Relaxed structures from a DFT study of gaseous B(OMe); name: methoxoboron

They can include metastable forms and fragments. An ion may have rearranged or come apart. Learned potentials proposed many of the starting structures.

The neutral form of B(OMe) (1 B, 1 C, 3 H and 1 O atoms, singlet), relaxed in ωB97X-D3(BJ):
6
pbc="F F F"
B -1.39 1.491 -0.366
C 0.318 -0.362 0.059
O -0.471 0.817 0.23
H 1.367 -0.074 0.105
H 0.083 -1.048 0.872
H 0.094 -0.824 -0.901

The cation of B(OMe) (1 B, 1 C, 3 H and 1 O atoms, charge +1, doublet), relaxed in ωB97X-D3(BJ):
6
pbc="F F F"
B -1.489 1.443 -0.54
C 0.382 -0.37 0.138
O -0.647 0.628 -0.232
H 1.329 0.16 0.104
H 0.118 -0.704 1.138
H 0.307 -1.157 -0.607
